Relaxed surfaces of PdAu (P4/mmm)

Miller indices refer to the conventional cell with roughly a = 2.8 Å, c = 4.0 Å. A slab's termination, or an adsorbate's site, needn't be the most stable one. Unless it was free, the lattice is the bulk crystal's, which may come from another functional.

A (101) slab (7 Au and 7 Pd atoms), relaxed in r2SCAN:
14
Lattice="2.8417 0 0 0 4.908 0 0 0 28.1814" pbc="T T F"
Au 1.421 2.478 7.098
Pd 0 0.009 7.167
Au 1.421 0.808 9.465
Pd 0 3.255 9.453
Pd 0 1.613 11.775
Au 1.421 4.063 11.777
Au 1.421 2.426 14.091
Pd 0 4.88 14.091
Au 1.421 0.789 16.404
Pd 0 3.239 16.406
Pd 0 1.597 18.728
Au 1.421 4.044 18.716
Pd 0 4.843 21.014
Au 1.421 2.374 21.083

A (201) slab (24 Au and 24 Pd atoms), relaxed in r2SCAN:
48
Lattice="2.8417 0 0 0 16.9856 0 0 0 30.3472" pbc="T T F"
Au 1.421 1.328 7.198
Pd 0 16.01 7.888
Pd 0 7.432 7.954
Au 1.421 5.116 8.386
Au 1.421 13.714 8.47
Pd 0 2.827 9.07
Pd 0 11.412 9.154
Au 1.421 9.066 9.681
Au 1.421 0.473 9.886
Pd 0 6.605 10.476
Pd 0 15.091 10.549
Au 1.421 4.21 11.107
Au 1.421 12.738 11.194
Pd 0 1.882 11.845
Pd 0 10.363 11.791
Au 1.421 8.019 12.446
Au 1.421 16.504 12.552
Pd 0 5.639 13.106
Pd 0 14.139 13.211
Au 1.421 3.282 13.825
Au 1.421 11.768 13.845
Pd 0 0.925 14.541
Pd 0 9.407 14.472
Au 1.421 7.041 15.123
Au 1.421 15.552 15.224
Pd 0 4.683 15.806
Pd 0 13.187 15.876
Au 1.421 2.326 16.522
Au 1.421 10.825 16.502
Pd 0 8.455 17.136
Pd 0 16.955 17.241
Au 1.421 6.089 17.795
Au 1.421 14.574 17.901
Pd 0 3.726 18.502
Pd 0 12.231 18.557
Au 1.421 1.398 19.24
Au 1.421 9.856 19.153
Pd 0 7.503 19.798
Pd 0 15.989 19.871
Au 1.421 5.135 20.462
Au 1.421 13.528 20.666
Pd 0 11.182 21.193
Pd 0 2.781 21.277
Au 1.421 8.88 21.877
Au 1.421 0.492 21.962
Pd 0 15.162 22.393
Pd 0 6.584 22.459
Au 1.421 4.281 23.149

A (110) slab (8 Au and 8 Pd atoms), relaxed in r2SCAN:
16
Lattice="4.0016 0 0 0 4.0187 0 0 0 28.3455" pbc="T T F"
Au 2.001 2.009 7.142
Pd 0 0 7.191
Au 2.001 0 9.16
Pd 0 2.009 9.161
Pd 0 0 11.171
Au 2.001 2.009 11.166
Au 2.001 0 13.173
Pd 0 2.009 13.167
Pd 0 0 15.179
Au 2.001 2.009 15.173
Au 2.001 0 17.179
Pd 0 2.009 17.174
Pd 0 0 19.184
Au 2.001 2.009 19.186
Au 2.001 0 21.204
Pd 0 2.009 21.154

A (100) slab (12 Au and 12 Pd atoms), relaxed in r2SCAN:
24
Lattice="2.8417 0 0 0 8.0033 0 0 0 31.3299" pbc="T T F"
Pd 0 0 7.377
Au 1.421 2.063 8.516
Au 1.421 5.94 8.516
Pd 0 4.002 9.904
Pd 0 0 10.036
Au 1.421 2.033 11.396
Au 1.421 5.97 11.396
Pd 0 0 12.811
Pd 0 4.002 12.819
Au 1.421 2.001 14.244
Au 1.421 6.002 14.244
Pd 0 0 15.658
Pd 0 4.002 15.672
Au 1.421 2 17.086
Au 1.421 6.003 17.086
Pd 0 0 18.511
Pd 0 4.002 18.519
Au 1.421 1.968 19.934
Au 1.421 6.035 19.934
Pd 0 4.002 21.294
Pd 0 0 21.426
Au 1.421 1.939 22.814
Au 1.421 6.065 22.814
Pd 0 4.002 23.953
